Relaxed structures from a DFT study of an adlayer of Cp on Mo(111)

They can include metastable forms and reference structures, such as a clean host or a free molecule. Learned potentials proposed many of the starting structures, and made any amorphous part.

A slab (C15H15Mo84), relaxed in rev-vdW-DF2 with the first 42 atoms held:
114
Lattice="11.7814 0 0 -5.8907 10.203 0 0 0 27.5" pbc="T T F"
Mo 9.257 0.486 6
Mo 1.683 1.943 6
Mo 5.891 3.401 6
Mo -1.683 4.859 6
Mo 2.525 6.316 6
Mo 6.732 7.774 6
Mo -0.841 9.231 6
Mo 6.732 0.972 6.909
Mo -0.841 2.429 6.909
Mo 3.366 3.887 6.909
Mo 7.574 5.344 6.909
Mo 0 6.802 6.909
Mo 4.208 8.26 6.909
Mo -3.366 9.717 6.909
Mo 0 0 7.818
Mo 4.208 1.458 7.818
Mo 8.415 2.915 7.818
Mo 0.842 4.373 7.818
Mo 5.049 5.83 7.818
Mo -2.525 7.288 7.818
Mo 1.683 8.745 7.818
Mo 9.257 0.486 8.727
Mo 1.683 1.943 8.727
Mo 5.891 3.401 8.727
Mo -1.683 4.859 8.727
Mo 2.525 6.316 8.727
Mo 6.732 7.774 8.727
Mo -0.841 9.231 8.727
Mo 6.732 0.972 9.636
Mo -0.841 2.429 9.636
Mo 3.366 3.887 9.636
Mo 7.574 5.344 9.636
Mo 0 6.802 9.636
Mo 4.208 8.26 9.636
Mo -3.366 9.717 9.636
Mo 0 0 10.545
Mo 4.208 1.458 10.545
Mo 8.415 2.915 10.545
Mo 0.842 4.373 10.545
Mo 5.049 5.83 10.545
Mo -2.525 7.288 10.545
Mo 1.683 8.745 10.545
Mo 9.258 0.489 11.454
Mo 1.681 1.939 11.466
Mo 5.888 3.404 11.468
Mo -1.673 4.862 11.468
Mo 2.529 6.318 11.5
Mo 6.727 7.766 11.471
Mo -0.849 9.228 11.466
Mo 7.58 5.341 12.342
Mo 6.728 0.975 12.375
Mo -0.839 2.428 12.359
Mo 3.371 3.89 12.396
Mo -0.002 6.808 12.402
Mo 4.196 8.244 12.399
Mo -3.37 9.701 12.385
Mo 4.201 1.442 13.281
Mo 8.4 2.937 13.301
Mo 0.854 4.383 13.298
Mo 5.061 5.823 13.312
Mo -2.537 7.261 13.285
Mo 1.67 8.756 13.261
Mo 5.879 10.176 13.304
Mo 9.255 0.492 14.175
Mo 1.689 1.921 14.208
Mo 5.884 3.386 14.218
Mo -1.637 4.869 14.194
Mo 6.721 7.743 14.194
Mo -0.891 9.239 14.205
Mo 2.51 6.343 14.316
Mo 6.723 1.001 15.029
Mo -0.853 2.403 14.992
Mo 3.393 3.808 15.026
Mo -3.388 9.701 15.045
Mo 7.595 5.298 15.09
Mo -0.036 6.827 15.117
Mo 4.214 8.272 15.104
Mo 11.749 0.026 15.747
Mo 8.495 2.852 15.796
Mo 0.883 4.26 15.759
Mo 5.046 5.755 15.815
Mo 1.609 8.958 15.79
Mo -2.546 7.278 15.866
Mo 4.17 1.42 15.963
C 1.678 6.237 16.738
C 3.138 6.741 16.709
C 8.172 4.766 17.261
H 1.648 5.242 17.341
C 6.983 5.675 17.295
H 3.768 5.948 17.297
C 0.898 7.325 17.392
C 3.121 8.07 17.385
H 8.043 3.733 17.705
H 6.035 5.269 17.738
C -2.473 5.566 17.73
C 7.472 6.967 17.783
H 4.011 8.508 17.842
C 3.185 0.547 17.943
H -0.056 7.129 17.885
C 1.8 8.34 17.89
H -0.912 9.399 17.891
C 4.569 0.199 17.962
C 5.328 1.402 18.047
C 3.091 1.968 18.03
H -1.496 5.143 17.956
H 6.836 7.822 17.999
H -3.544 10.052 17.953
H 6.412 1.466 18.11
H 2.166 2.54 18.057
C 4.411 2.493 18.095
C -2.939 6.853 18.11
H 4.67 3.543 18.192
H -2.35 7.629 18.607
H 1.557 9.084 18.65

A slab (C15H15Mo84), relaxed in rev-vdW-DF2 with the first 42 atoms held:
114
Lattice="11.7814 0 0 -5.8907 10.203 0 0 0 27.5" pbc="T T F"
Mo 9.257 0.486 6
Mo 1.683 1.943 6
Mo 5.891 3.401 6
Mo -1.683 4.859 6
Mo 2.525 6.316 6
Mo 6.732 7.774 6
Mo -0.841 9.231 6
Mo 6.732 0.972 6.909
Mo -0.841 2.429 6.909
Mo 3.366 3.887 6.909
Mo 7.574 5.344 6.909
Mo 0 6.802 6.909
Mo 4.208 8.26 6.909
Mo -3.366 9.717 6.909
Mo 0 0 7.818
Mo 4.208 1.458 7.818
Mo 8.415 2.915 7.818
Mo 0.842 4.373 7.818
Mo 5.049 5.83 7.818
Mo -2.525 7.288 7.818
Mo 1.683 8.745 7.818
Mo 9.257 0.486 8.727
Mo 1.683 1.943 8.727
Mo 5.891 3.401 8.727
Mo -1.683 4.859 8.727
Mo 2.525 6.316 8.727
Mo 6.732 7.774 8.727
Mo -0.841 9.231 8.727
Mo 6.732 0.972 9.636
Mo -0.841 2.429 9.636
Mo 3.366 3.887 9.636
Mo 7.574 5.344 9.636
Mo 0 6.802 9.636
Mo 4.208 8.26 9.636
Mo -3.366 9.717 9.636
Mo 0 0 10.545
Mo 4.208 1.458 10.545
Mo 8.415 2.915 10.545
Mo 0.842 4.373 10.545
Mo 5.049 5.83 10.545
Mo -2.525 7.288 10.545
Mo 1.683 8.745 10.545
Mo 9.253 0.488 11.463
Mo 1.688 1.939 11.469
Mo 5.89 3.403 11.474
Mo -1.681 4.86 11.467
Mo 2.528 6.311 11.47
Mo 6.73 7.777 11.472
Mo -0.844 9.232 11.477
Mo 7.564 5.343 12.347
Mo 4.207 8.249 12.34
Mo 6.728 0.968 12.394
Mo -0.838 2.423 12.364
Mo 3.381 3.886 12.4
Mo -0.008 6.812 12.387
Mo -3.364 9.713 12.401
Mo 4.213 1.448 13.306
Mo 8.405 2.935 13.3
Mo 0.847 4.362 13.299
Mo 5.052 5.842 13.326
Mo -2.554 7.264 13.29
Mo 1.706 8.739 13.277
Mo 5.876 10.185 13.309
Mo 9.245 0.478 14.158
Mo 1.713 1.935 14.215
Mo 5.871 3.384 14.228
Mo -1.685 4.876 14.175
Mo 2.504 6.331 14.185
Mo 6.731 7.778 14.193
Mo -0.847 9.212 14.248
Mo 6.744 0.976 15.046
Mo -0.851 2.413 15.003
Mo -0.004 6.797 15.036
Mo 3.38 3.919 15.053
Mo 7.532 5.313 15.087
Mo 4.214 8.244 15.096
Mo -3.382 9.73 15.061
Mo 0.832 4.343 15.728
Mo -0.038 0.072 15.796
Mo 8.471 2.878 15.785
Mo 5.01 5.833 15.859
Mo -2.52 7.295 15.857
Mo 1.638 8.764 15.851
Mo 4.204 1.442 15.957
C 8.161 4.771 17.252
C 7.009 5.725 17.28
C 4.036 7.597 17.311
C 4.321 9.069 17.27
H 7.983 3.749 17.701
H 6.063 5.332 17.745
C -2.453 5.523 17.724
H 5.292 9.43 17.722
C 3.095 9.725 17.734
H 4.794 6.947 17.805
C 7.558 7.003 17.752
C 2.653 7.46 17.776
H 8.916 0.587 17.942
H -1.484 5.076 17.93
H -0.957 9.384 17.892
C 4.589 0.211 17.955
C 3.227 0.636 17.968
C 5.418 1.37 18.003
C 3.214 2.061 18.032
H 2.182 6.509 18.013
H 6.96 7.88 17.992
H -3.537 10.189 18
H 6.505 1.377 18.059
C 4.564 2.512 18.058
H 2.326 2.686 18.08
H 4.884 3.547 18.13
C -2.861 6.826 18.097
C 2.148 8.74 18.107
H -2.23 7.571 18.589
H 1.183 8.937 18.582

A slab (C15H15Mo84), relaxed in rev-vdW-DF2 with the first 42 atoms held:
114
Lattice="11.7814 0 0 -5.8907 10.203 0 0 0 27.5" pbc="T T F"
Mo 9.257 0.486 6
Mo 1.683 1.943 6
Mo 5.891 3.401 6
Mo -1.683 4.859 6
Mo 2.525 6.316 6
Mo 6.732 7.774 6
Mo -0.841 9.231 6
Mo 6.732 0.972 6.909
Mo -0.841 2.429 6.909
Mo 3.366 3.887 6.909
Mo 7.574 5.344 6.909
Mo 0 6.802 6.909
Mo 4.208 8.26 6.909
Mo -3.366 9.717 6.909
Mo 0 0 7.818
Mo 4.208 1.458 7.818
Mo 8.415 2.915 7.818
Mo 0.842 4.373 7.818
Mo 5.049 5.83 7.818
Mo -2.525 7.288 7.818
Mo 1.683 8.745 7.818
Mo 9.257 0.486 8.727
Mo 1.683 1.943 8.727
Mo 5.891 3.401 8.727
Mo -1.683 4.859 8.727
Mo 2.525 6.316 8.727
Mo 6.732 7.774 8.727
Mo -0.841 9.231 8.727
Mo 6.732 0.972 9.636
Mo -0.841 2.429 9.636
Mo 3.366 3.887 9.636
Mo 7.574 5.344 9.636
Mo 0 6.802 9.636
Mo 4.208 8.26 9.636
Mo -3.366 9.717 9.636
Mo 0 0 10.545
Mo 4.208 1.458 10.545
Mo 8.415 2.915 10.545
Mo 0.842 4.373 10.545
Mo 5.049 5.83 10.545
Mo -2.525 7.288 10.545
Mo 1.683 8.745 10.545
Mo 9.253 0.48 11.456
Mo 1.692 1.948 11.464
Mo 5.883 3.397 11.463
Mo -1.684 4.86 11.465
Mo 2.53 6.321 11.469
Mo 6.737 7.778 11.495
Mo -0.843 9.22 11.476
Mo 6.722 0.958 12.343
Mo -0.849 2.433 12.365
Mo 3.36 3.884 12.377
Mo 7.577 5.345 12.377
Mo 0.011 6.801 12.4
Mo 4.213 8.254 12.401
Mo -3.369 9.714 12.411
Mo -0.004 0.016 13.254
Mo 4.215 1.432 13.307
Mo 8.394 2.878 13.259
Mo 0.829 4.377 13.285
Mo 5.043 5.842 13.296
Mo -2.53 7.283 13.306
Mo 1.687 8.756 13.314
Mo 9.245 0.494 14.149
Mo 1.664 1.982 14.189
Mo 5.892 3.398 14.167
Mo -1.674 4.84 14.224
Mo 2.538 6.288 14.234
Mo 6.723 7.798 14.325
Mo -0.864 9.201 14.251
Mo -0.866 2.457 15.037
Mo 3.358 3.832 15.023
Mo 7.596 5.246 15.006
Mo 0.048 6.768 15.049
Mo 6.715 0.955 15.083
Mo 4.163 8.289 15.116
Mo -3.362 9.777 15.121
Mo 5.081 5.733 15.746
Mo -0.076 0.19 15.779
Mo 4.192 1.489 15.8
Mo -2.511 7.165 15.754
Mo 1.688 8.724 15.802
Mo 8.378 2.906 15.857
Mo 0.85 4.371 15.963
C 5.942 7.67 16.72
C -4.381 8.172 16.712
C 7.232 0.401 17.296
C 6.101 1.378 17.293
H 5.92 6.666 17.31
H -3.742 7.397 17.303
C 5.147 8.748 17.374
C -4.414 9.515 17.362
H 5.119 1.024 17.716
H 1.129 9.581 17.722
C 8.398 1.135 17.78
C 6.651 2.643 17.773
H 1.923 2.282 17.946
H 4.192 8.539 17.864
C 6.036 9.778 17.866
H -3.534 9.934 17.857
H 9.367 0.689 17.983
H -0.749 2.67 18.015
C 1.421 3.246 17.982
C 0.009 3.45 17.986
H 6.062 3.534 17.975
C 2.054 4.521 18.017
C -0.228 4.857 18.038
C 8.013 2.458 18.111
H 3.127 4.701 18.055
H -1.202 5.34 18.057
C 1.033 5.517 18.054
H 1.19 6.591 18.115
H 8.654 3.212 18.577
H -0.091 0.291 18.655

A slab (C15H15Mo84), relaxed in rev-vdW-DF2 with the first 42 atoms held:
114
Lattice="11.7814 0 0 -5.8907 10.203 0 0 0 27.5" pbc="T T F"
Mo 9.257 0.486 6
Mo 1.683 1.943 6
Mo 5.891 3.401 6
Mo -1.683 4.859 6
Mo 2.525 6.316 6
Mo 6.732 7.774 6
Mo -0.841 9.231 6
Mo 6.732 0.972 6.909
Mo -0.841 2.429 6.909
Mo 3.366 3.887 6.909
Mo 7.574 5.344 6.909
Mo 0 6.802 6.909
Mo 4.208 8.26 6.909
Mo -3.366 9.717 6.909
Mo 0 0 7.818
Mo 4.208 1.458 7.818
Mo 8.415 2.915 7.818
Mo 0.842 4.373 7.818
Mo 5.049 5.83 7.818
Mo -2.525 7.288 7.818
Mo 1.683 8.745 7.818
Mo 9.257 0.486 8.727
Mo 1.683 1.943 8.727
Mo 5.891 3.401 8.727
Mo -1.683 4.859 8.727
Mo 2.525 6.316 8.727
Mo 6.732 7.774 8.727
Mo -0.841 9.231 8.727
Mo 6.732 0.972 9.636
Mo -0.841 2.429 9.636
Mo 3.366 3.887 9.636
Mo 7.574 5.344 9.636
Mo 0 6.802 9.636
Mo 4.208 8.26 9.636
Mo -3.366 9.717 9.636
Mo 0 0 10.545
Mo 4.208 1.458 10.545
Mo 8.415 2.915 10.545
Mo 0.842 4.373 10.545
Mo 5.049 5.83 10.545
Mo -2.525 7.288 10.545
Mo 1.683 8.745 10.545
Mo 9.255 0.489 11.468
Mo 1.685 1.942 11.473
Mo 5.884 3.402 11.477
Mo -1.684 4.849 11.474
Mo 2.517 6.316 11.462
Mo 6.735 7.77 11.456
Mo -0.839 9.232 11.471
Mo 6.728 0.976 12.343
Mo -0.852 2.427 12.397
Mo 3.357 3.875 12.399
Mo 7.581 5.33 12.394
Mo 0.006 6.796 12.397
Mo 4.201 8.252 12.359
Mo -3.356 9.722 12.4
Mo 4.207 1.451 13.324
Mo 8.384 2.909 13.304
Mo 0.826 4.353 13.294
Mo 5.037 5.832 13.28
Mo -2.515 7.27 13.276
Mo 1.679 8.761 13.307
Mo 5.884 10.198 13.275
Mo 6.751 7.765 14.118
Mo 9.25 0.494 14.179
Mo 1.647 1.934 14.221
Mo 5.893 3.441 14.195
Mo -1.694 4.82 14.237
Mo 2.496 6.285 14.205
Mo -0.84 9.234 14.217
Mo 3.35 3.871 15.042
Mo 0.039 6.787 15.032
Mo 4.189 8.253 15.033
Mo 6.708 0.96 15.08
Mo -0.86 2.405 15.06
Mo 7.575 5.383 15.147
Mo -3.364 9.707 15.103
Mo 4.184 1.485 15.804
Mo 5.052 5.928 15.762
Mo -2.488 7.308 15.753
Mo 1.689 8.714 15.798
Mo 5.911 10.064 15.775
Mo 8.393 2.905 15.88
Mo 0.835 4.33 15.95
C 7.256 0.423 17.263
C 6.124 1.406 17.268
C 5.724 7.921 17.341
C 6.372 6.556 17.392
C -4.953 8.939 17.434
C 7.849 6.756 17.463
C -3.662 8.198 17.492
H 5.151 1.052 17.716
H 1.15 9.606 17.702
C 8.431 1.154 17.753
C 6.691 2.673 17.75
H -0.539 2.378 17.945
C 0.096 3.264 17.927
H 9.386 0.685 17.975
H 2.162 2.392 17.962
C 1.524 3.273 17.97
H 6.102 3.559 17.97
C -0.349 4.62 17.987
C 1.956 4.629 18.035
H -1.383 4.953 17.968
C 0.798 5.463 18.046
H 4.859 8.076 17.99
C 8.043 2.466 18.12
H 2.987 4.97 18.104
H -3.355 6.093 18.119
H 0.789 6.547 18.125
H -2.864 8.588 18.139
H 5.957 5.878 18.167
H -5.089 9.714 18.215
H 8.686 3.203 18.61

A slab (C20H20Mo84), relaxed in rev-vdW-DF2 with the first 42 atoms held:
124
Lattice="11.7814 0 0 -5.8907 10.203 0 0 0 27.5" pbc="T T F"
Mo 9.257 0.486 6
Mo 1.683 1.943 6
Mo 5.891 3.401 6
Mo -1.683 4.859 6
Mo 2.525 6.316 6
Mo 6.732 7.774 6
Mo -0.841 9.231 6
Mo 6.732 0.972 6.909
Mo -0.841 2.429 6.909
Mo 3.366 3.887 6.909
Mo 7.574 5.344 6.909
Mo 0 6.802 6.909
Mo 4.208 8.26 6.909
Mo -3.366 9.717 6.909
Mo 0 0 7.818
Mo 4.208 1.458 7.818
Mo 8.415 2.915 7.818
Mo 0.842 4.373 7.818
Mo 5.049 5.83 7.818
Mo -2.525 7.288 7.818
Mo 1.683 8.745 7.818
Mo 9.257 0.486 8.727
Mo 1.683 1.943 8.727
Mo 5.891 3.401 8.727
Mo -1.683 4.859 8.727
Mo 2.525 6.316 8.727
Mo 6.732 7.774 8.727
Mo -0.841 9.231 8.727
Mo 6.732 0.972 9.636
Mo -0.841 2.429 9.636
Mo 3.366 3.887 9.636
Mo 7.574 5.344 9.636
Mo 0 6.802 9.636
Mo 4.208 8.26 9.636
Mo -3.366 9.717 9.636
Mo 0 0 10.545
Mo 4.208 1.458 10.545
Mo 8.415 2.915 10.545
Mo 0.842 4.373 10.545
Mo 5.049 5.83 10.545
Mo -2.525 7.288 10.545
Mo 1.683 8.745 10.545
Mo 9.251 0.484 11.467
Mo 1.681 1.93 11.47
Mo 5.884 3.413 11.476
Mo -1.683 4.858 11.463
Mo 2.532 6.315 11.47
Mo 6.729 7.769 11.5
Mo -0.837 9.237 11.461
Mo -0.848 2.426 12.322
Mo 6.722 0.986 12.378
Mo 3.356 3.881 12.354
Mo 7.565 5.351 12.404
Mo 0.007 6.792 12.363
Mo 4.215 8.245 12.393
Mo -3.367 9.704 12.397
Mo 4.199 1.463 13.28
Mo 8.407 2.932 13.284
Mo 0.854 4.356 13.286
Mo 5.032 5.812 13.32
Mo -2.509 7.289 13.26
Mo 1.674 8.747 13.279
Mo 5.878 10.201 13.296
Mo -1.67 4.851 14.144
Mo 9.209 0.478 14.16
Mo 1.668 1.907 14.165
Mo 5.865 3.424 14.209
Mo 2.504 6.316 14.201
Mo -0.8 9.238 14.173
Mo 6.726 7.779 14.316
Mo 6.739 0.995 15.029
Mo -0.904 2.465 15.047
Mo 0.031 6.789 15.033
Mo 4.1 8.26 15.045
Mo 3.312 3.835 15.123
Mo 7.605 5.314 15.101
Mo -3.296 9.752 15.103
Mo 4.253 1.47 15.831
Mo 8.412 2.953 15.833
Mo 0.723 4.347 15.835
Mo -2.323 7.253 15.781
Mo 5.768 10.183 15.751
Mo 4.974 5.801 15.853
Mo 1.651 8.774 15.987
C 6.773 7.04 16.669
C -4.702 8.548 16.673
H 5.746 6.969 17.222
C 10.176 2.149 17.319
C -0.179 2.555 17.317
H 6.193 9.056 17.27
C 3.303 3.042 17.384
C 3.656 4.496 17.433
C 7.92 6.397 17.365
C -3.395 8.697 17.365
H 9.911 1.107 17.515
H 0.595 1.792 17.506
H 2.295 2.726 17.652
H 2.879 5.195 17.758
H 7.847 5.406 17.813
C 4.446 2.309 17.946
C 9.425 3.246 17.942
C -2.971 7.412 17.874
H -0.693 9.325 17.86
H -3.11 9.626 17.865
C -0.115 3.877 17.956
C 5.004 4.563 18.013
H 0.303 6.824 18.003
C 0.886 7.743 17.996
C 0.358 9.068 17.959
C 1.445 9.986 18.041
H 7.247 0.866 18.091
C 2.304 7.849 18.103
C 2.647 9.225 18.137
H 3.014 7.035 18.186
C 5.444 3.255 18.279
C -1.432 4.257 18.295
H 3.655 9.604 18.272
H 4.372 1.33 18.44
H 8.464 3.127 18.454
H 0.769 4.29 18.458
H 5.427 5.424 18.531
H -2.224 7.277 18.657
H 6.384 3.007 18.773
H -1.687 5.177 18.817

A slab (C20H20Mo84), relaxed in rev-vdW-DF2 with the first 42 atoms held:
124
Lattice="11.7814 0 0 -5.8907 10.203 0 0 0 27.5" pbc="T T F"
Mo 9.257 0.486 6
Mo 1.683 1.943 6
Mo 5.891 3.401 6
Mo -1.683 4.859 6
Mo 2.525 6.316 6
Mo 6.732 7.774 6
Mo -0.841 9.231 6
Mo 6.732 0.972 6.909
Mo -0.841 2.429 6.909
Mo 3.366 3.887 6.909
Mo 7.574 5.344 6.909
Mo 0 6.802 6.909
Mo 4.208 8.26 6.909
Mo -3.366 9.717 6.909
Mo 0 0 7.818
Mo 4.208 1.458 7.818
Mo 8.415 2.915 7.818
Mo 0.842 4.373 7.818
Mo 5.049 5.83 7.818
Mo -2.525 7.288 7.818
Mo 1.683 8.745 7.818
Mo 9.257 0.486 8.727
Mo 1.683 1.943 8.727
Mo 5.891 3.401 8.727
Mo -1.683 4.859 8.727
Mo 2.525 6.316 8.727
Mo 6.732 7.774 8.727
Mo -0.841 9.231 8.727
Mo 6.732 0.972 9.636
Mo -0.841 2.429 9.636
Mo 3.366 3.887 9.636
Mo 7.574 5.344 9.636
Mo 0 6.802 9.636
Mo 4.208 8.26 9.636
Mo -3.366 9.717 9.636
Mo 0 0 10.545
Mo 4.208 1.458 10.545
Mo 8.415 2.915 10.545
Mo 0.842 4.373 10.545
Mo 5.049 5.83 10.545
Mo -2.525 7.288 10.545
Mo 1.683 8.745 10.545
Mo 9.26 0.488 11.475
Mo 1.681 1.948 11.472
Mo 5.892 3.394 11.477
Mo -1.682 4.857 11.472
Mo 2.517 6.306 11.469
Mo 6.734 7.771 11.456
Mo -0.839 9.238 11.466
Mo -0.834 2.433 12.346
Mo -0.003 6.801 12.34
Mo 6.74 0.973 12.386
Mo 3.35 3.876 12.397
Mo 7.578 5.321 12.389
Mo 4.2 8.254 12.385
Mo -3.371 9.725 12.369
Mo 0.004 0.013 13.29
Mo 4.203 1.448 13.31
Mo 8.44 2.915 13.299
Mo 0.81 4.377 13.327
Mo 5.037 5.808 13.257
Mo -2.509 7.292 13.273
Mo 1.687 8.725 13.291
Mo 6.717 7.742 14.104
Mo 9.266 0.465 14.168
Mo 1.688 1.939 14.228
Mo 5.917 3.369 14.221
Mo -1.712 4.872 14.173
Mo 2.491 6.326 14.181
Mo -0.838 9.272 14.16
Mo 3.302 3.862 15.032
Mo 6.742 0.94 15.053
Mo -0.8 2.416 15.083
Mo 7.527 5.355 15.149
Mo 0.007 6.809 15.094
Mo 4.231 8.25 15.106
Mo -3.387 9.707 15.067
Mo 4.978 5.806 15.723
Mo -2.641 7.351 15.747
Mo 1.687 8.729 15.841
Mo 5.931 10.072 15.846
Mo 8.408 2.868 15.87
Mo 0.791 4.434 15.895
Mo 4.219 1.494 15.963
C 10.786 1.569 17.206
C -0.809 3.052 17.296
C 0.049 7.649 17.314
C -4.399 8.491 17.289
C -0.018 6.167 17.421
C 6.505 6.21 17.4
C -4.015 7.007 17.379
C 5.366 7.149 17.442
H -0.857 8.258 17.419
C 5.871 8.552 17.452
H -0.165 0.948 17.653
C 9.415 1.307 17.672
H 5.898 3.339 17.731
H -0.983 5.721 17.653
H 9.012 0.305 17.802
H 0.151 3.385 17.762
C 9.7 3.59 17.824
C 5.142 2.573 17.869
C 3.733 2.794 17.881
H 3.243 3.768 17.852
C 5.375 1.177 18.027
C 1.289 8.065 17.983
H -3.854 9.133 17.986
H 6.348 0.701 18.106
H 2.023 1.362 18.131
C 3.095 1.528 18.06
C 8.839 2.507 18.133
H 6.481 5.34 18.071
C 1.189 5.754 18.128
H 4.53 6.91 18.11
C 4.109 0.534 18.154
H -2.248 4.602 18.179
H -3.324 6.779 18.217
H 5.536 9.115 18.342
C 1.944 6.884 18.438
H -1.938 9.682 18.352
H 1.423 9.037 18.472
H 7.87 2.598 18.63
H 1.359 4.782 18.594
H 2.86 6.878 19.026

A slab (C20H20Mo84), relaxed in rev-vdW-DF2 with the first 42 atoms held:
124
Lattice="11.7814 0 0 -5.8907 10.203 0 0 0 27.5" pbc="T T F"
Mo 9.257 0.486 6
Mo 1.683 1.943 6
Mo 5.891 3.401 6
Mo -1.683 4.859 6
Mo 2.525 6.316 6
Mo 6.732 7.774 6
Mo -0.841 9.231 6
Mo 6.732 0.972 6.909
Mo -0.841 2.429 6.909
Mo 3.366 3.887 6.909
Mo 7.574 5.344 6.909
Mo 0 6.802 6.909
Mo 4.208 8.26 6.909
Mo -3.366 9.717 6.909
Mo 0 0 7.818
Mo 4.208 1.458 7.818
Mo 8.415 2.915 7.818
Mo 0.842 4.373 7.818
Mo 5.049 5.83 7.818
Mo -2.525 7.288 7.818
Mo 1.683 8.745 7.818
Mo 9.257 0.486 8.727
Mo 1.683 1.943 8.727
Mo 5.891 3.401 8.727
Mo -1.683 4.859 8.727
Mo 2.525 6.316 8.727
Mo 6.732 7.774 8.727
Mo -0.841 9.231 8.727
Mo 6.732 0.972 9.636
Mo -0.841 2.429 9.636
Mo 3.366 3.887 9.636
Mo 7.574 5.344 9.636
Mo 0 6.802 9.636
Mo 4.208 8.26 9.636
Mo -3.366 9.717 9.636
Mo 0 0 10.545
Mo 4.208 1.458 10.545
Mo 8.415 2.915 10.545
Mo 0.842 4.373 10.545
Mo 5.049 5.83 10.545
Mo -2.525 7.288 10.545
Mo 1.683 8.745 10.545
Mo 9.247 0.49 11.456
Mo 1.683 1.942 11.485
Mo 5.904 3.406 11.481
Mo -1.675 4.864 11.503
Mo 2.525 6.307 11.475
Mo 6.726 7.756 11.455
Mo -0.846 9.241 11.465
Mo 6.729 0.979 12.328
Mo -0.847 2.435 12.388
Mo 3.384 3.884 12.383
Mo 7.592 5.329 12.413
Mo -0.007 6.801 12.398
Mo 4.194 8.241 12.361
Mo -3.371 9.701 12.361
Mo 5.878 10.17 13.239
Mo 4.211 1.455 13.299
Mo 8.43 2.92 13.319
Mo 0.845 4.367 13.284
Mo 5.066 5.827 13.315
Mo -2.54 7.306 13.257
Mo 1.663 8.753 13.27
Mo 9.239 0.46 14.127
Mo 1.679 1.925 14.177
Mo 5.937 3.441 14.23
Mo 2.502 6.327 14.217
Mo 6.695 7.745 14.168
Mo -0.851 9.256 14.15
Mo -1.655 4.876 14.322
Mo 3.446 3.892 15.015
Mo 4.165 8.237 15.037
Mo 6.733 0.985 15.055
Mo -0.826 2.309 15.093
Mo 7.547 5.389 15.146
Mo 0.029 6.864 15.109
Mo -3.398 9.74 15.108
Mo 4.223 1.509 15.809
Mo 8.509 2.888 15.845
Mo 0.908 4.264 15.76
Mo -2.593 7.481 15.793
Mo 5.738 10.024 15.8
Mo 1.654 8.799 15.872
Mo 4.951 5.827 16.02
C -2.354 4.805 16.695
C -0.912 5.327 16.692
C 2.133 1.163 16.814
C 0.977 2.178 16.807
C 7.53 1.243 17.211
C 6.06 0.933 17.267
H 1.361 3.138 17.349
H 9.439 3.794 17.301
H -0.25 4.598 17.309
C -0.963 6.661 17.34
H 3.018 1.62 17.41
C -3.153 5.849 17.379
C -0.155 1.508 17.489
C -4.302 10.147 17.459
C 8.225 0.058 17.74
H 5.401 1.719 17.719
H 7.811 2.242 17.69
H 2.344 6.032 17.694
H -0.078 7.102 17.799
C 0.078 9.769 17.781
C 0.253 0.202 17.94
H -0.985 2.05 17.945
H 7.701 5.61 17.876
C 3.415 5.973 17.879
C -2.284 6.893 17.874
H 4.039 8.127 17.925
H -3.669 9.381 17.904
H 9.275 0.05 18.013
C 4.166 4.779 18.045
C 4.311 7.076 17.962
H -0.862 9.255 17.964
H 3.759 3.773 18.087
C 1.36 9.305 18.139
C 5.53 5.139 18.237
C 5.619 6.563 18.188
H 6.51 7.174 18.298
H 6.329 4.429 18.438
H -2.521 7.574 18.693
H 1.574 8.366 18.658
H 5.622 9.797 18.68
